Relaxed structures: Pbam Pb3O4(100) on P4mm BaTiO3(110)

2 cells of Pb3O4(100) on 3 of BaTiO3(110), with [001] along [1-11]; the film is strained by +1.0% and −0.8% in the plane and +0.0% along its normal. The learned potential PET-MAD placed the film on the substrate, for up to three pairs of terminations. DFT then relaxed up to 6 Å on each side of the interface, with the rest of the substrate held and the rest of the film rigid, and the same atoms of each slab alone.

The strained slab of Pbam Pb3O4(100) alone (56 O and 42 Pb atoms), relaxed in r2SCAN+rVV10:
98
Lattice="4.0379 5.6231 0 -8.0758 5.6231 0 0 0 35.84" pbc="T T F"
O -3.862 5.902 6.719
O -1.843 8.713 6.721
O -2.549 2.835 6.767
O -0.53 5.647 6.767
Pb -4.112 3.954 7.653
Pb -2.093 6.765 7.654
Pb -5.558 7.119 7.731
Pb -3.54 9.931 7.731
Pb -0.688 3.617 7.754
Pb 1.331 6.429 7.754
O -2.324 4.819 8.832
O -5.681 5.074 8.752
O -0.306 7.631 8.831
O -3.661 7.887 8.752
O -6.349 7.654 10.011
O -4.33 10.466 10.011
O -1.567 2.233 10.107
O 0.452 5.044 10.107
Pb -0.015 1.135 11.113
Pb 2.004 3.947 11.113
Pb -4.563 6.378 11.079
Pb -2.544 9.19 11.079
Pb -1.519 4.332 11.152
Pb 0.5 7.144 11.152
O -6.524 5.662 12.118
O -4.505 8.473 12.118
O 0.273 3.043 12.218
O 2.292 5.854 12.218
O -3.761 5.844 13.407
O -1.742 8.655 13.407
O -2.495 2.846 13.505
O -0.476 5.657 13.505
Pb -4.049 3.943 14.518
Pb -2.03 6.754 14.518
Pb -5.557 7.128 14.469
Pb -3.538 9.94 14.469
Pb -0.528 3.568 14.563
Pb 1.491 6.38 14.563
O -5.609 5.037 15.524
O -3.59 7.848 15.524
O -2.313 4.85 15.63
O -0.294 7.662 15.63
O -6.345 7.662 16.812
O -4.325 10.473 16.812
O -1.567 2.232 16.913
O 0.452 5.043 16.913
Pb -0.008 1.133 17.921
Pb 2.011 3.945 17.921
Pb -4.556 6.38 17.872
Pb -2.537 9.192 17.872
Pb -1.517 4.323 17.964
Pb 0.502 7.135 17.964
O -6.524 5.662 18.925
O -4.505 8.473 18.925
O 0.273 3.043 19.025
O 2.292 5.854 19.025
O -3.761 5.844 20.215
O -1.742 8.655 20.215
O -2.495 2.846 20.312
O -0.476 5.657 20.312
Pb -4.049 3.943 21.325
Pb -2.03 6.754 21.325
Pb -5.557 7.128 21.276
Pb -3.538 9.94 21.276
Pb -0.528 3.568 21.37
Pb 1.491 6.38 21.37
O -5.609 5.037 22.332
O -3.59 7.848 22.332
O -2.313 4.85 22.438
O -0.294 7.662 22.438
O -6.345 7.662 23.62
O -4.325 10.473 23.62
O -1.567 2.232 23.721
O 0.452 5.043 23.721
Pb 0.002 1.134 24.72
Pb 2.021 3.946 24.72
Pb -1.518 4.333 24.748
Pb -4.545 6.365 24.712
Pb 0.501 7.144 24.748
Pb -2.526 9.177 24.712
O -6.528 5.661 25.741
O -4.509 8.472 25.741
O 0.282 3.048 25.831
O 2.301 5.859 25.831
O -3.743 5.875 27.029
O -1.724 8.686 27.029
O -2.409 2.815 27.086
O -0.39 5.626 27.086
Pb -0.495 3.568 28.08
Pb 1.524 6.38 28.08
Pb -5.388 7.082 28.103
Pb -3.368 9.894 28.103
Pb -3.973 3.931 28.211
Pb -1.954 6.742 28.211
O -2.192 4.788 29.125
O -5.548 5.055 29.084
O -0.173 7.6 29.125
O -3.529 7.866 29.084
